Relaxed structures: CdTe/MgSe0.0625Te0.9375 on CdTe(110)

Each layer is strained to the substrate's lattice, and an alloy is one quasirandom cell.

A superlattice of the two layers (Cd32Mg32Se2Te62), relaxed in r2SCAN:
128
Lattice="9.232 0 0 0 13.056 0 0 0 36.354" pbc="T T T"
Cd 4.616 -0.001 1.136
Te 2.31 4.885 1.121
Te 6.922 4.885 1.121
Cd 0 6.53 1.133
Cd 4.616 6.541 1.117
Te 2.31 11.404 1.117
Te 6.923 11.404 1.116
Cd 0 13.052 1.103
Te 0 1.619 3.43
Cd 2.307 3.263 3.444
Cd 6.925 3.263 3.444
Te 4.616 8.153 3.446
Cd 2.308 9.791 3.448
Cd 6.924 9.791 3.447
Te 4.616 1.625 3.453
Te 0 8.153 3.452
Cd 0 -0.001 5.757
Te 2.307 4.887 5.762
Te 6.925 4.887 5.762
Cd 0 6.524 5.766
Cd 4.616 6.524 5.763
Te 2.307 11.418 5.762
Te 6.925 11.418 5.762
Cd 4.616 13.053 5.766
Te 0 1.623 8.079
Te 4.616 1.626 8.079
Cd 2.307 3.26 8.078
Cd 6.925 3.26 8.078
Te 0 8.154 8.079
Te 4.616 8.153 8.079
Cd 2.308 9.789 8.078
Cd 6.924 9.789 8.078
Cd 0 0 10.402
Te 2.307 4.888 10.393
Te 6.925 4.888 10.393
Cd 0 6.524 10.393
Cd 4.616 6.525 10.396
Te 2.307 11.419 10.393
Te 6.925 11.419 10.393
Cd 4.616 13.053 10.393
Te 0 1.62 12.729
Te 4.616 1.625 12.707
Cd 2.307 3.26 12.709
Cd 6.925 3.26 12.709
Te 0 8.154 12.706
Te 4.616 8.154 12.712
Cd 2.308 9.789 12.707
Cd 6.924 9.789 12.707
Te 2.31 4.894 15.022
Te 6.922 4.894 15.022
Cd 0 6.529 15.022
Cd 4.616 6.54 15.038
Te 2.309 11.412 15.027
Te 6.923 11.412 15.027
Cd 4.616 13.052 15.02
Cd 0 13.05 15.054
Te 4.616 1.614 17.34
Cd 2.304 3.257 17.331
Cd 6.928 3.257 17.331
Te 0 1.607 17.393
Te 0 8.144 17.35
Te 4.616 8.139 17.385
Cd 2.305 9.799 17.354
Cd 6.927 9.799 17.354
Mg 0 6.503 19.599
Mg 4.616 6.464 19.628
Te 2.281 11.504 19.637
Te 6.951 11.504 19.637
Mg 4.616 13.042 19.605
Mg 0 0.091 19.743
Te 2.289 4.892 19.65
Te 6.943 4.892 19.65
Se 0 1.651 21.848
Te 4.616 1.675 21.824
Mg 2.187 3.139 21.834
Mg 7.045 3.139 21.834
Te 0 8.188 21.824
Te 4.616 8.186 21.828
Mg 2.308 9.786 21.832
Mg 6.924 9.787 21.832
Mg 0 0.087 23.952
Te 2.292 4.883 24.031
Te 6.94 4.883 24.031
Mg 4.616 6.482 24.043
Te 2.283 11.484 24.049
Te 6.949 11.484 24.049
Mg 4.616 13.044 24.045
Mg 0 6.508 24.054
Te 0 1.648 26.289
Te 4.616 1.655 26.288
Mg 2.304 3.248 26.289
Mg 6.929 3.248 26.289
Te 0 8.185 26.288
Te 4.616 8.178 26.288
Mg 2.3 9.804 26.294
Mg 6.932 9.804 26.293
Te 2.291 4.882 28.549
Te 6.941 4.882 28.549
Mg 0 6.507 28.519
Mg 4.616 6.478 28.53
Te 2.283 11.484 28.536
Te 6.949 11.484 28.536
Mg 4.616 13.043 28.53
Mg 0 0.088 28.626
Se 0 1.651 30.731
Mg 2.187 3.143 30.75
Mg 7.045 3.142 30.75
Te 4.616 8.182 30.744
Te 4.616 1.674 30.752
Te 0 8.185 30.751
Mg 2.308 9.787 30.755
Mg 6.924 9.787 30.754
Mg 0 0.092 32.836
Te 2.29 4.879 32.954
Te 6.942 4.879 32.954
Mg 0 6.501 32.981
Mg 4.616 6.468 32.952
Te 2.281 11.491 32.966
Te 6.951 11.492 32.965
Mg 4.616 13.044 32.974
Te 0 1.669 35.15
Te 4.616 1.674 35.201
Mg 2.305 3.253 35.218
Mg 6.927 3.252 35.218
Te 0 8.202 35.191
Te 4.616 8.198 35.157
Mg 2.303 9.795 35.197
Mg 6.928 9.795 35.196
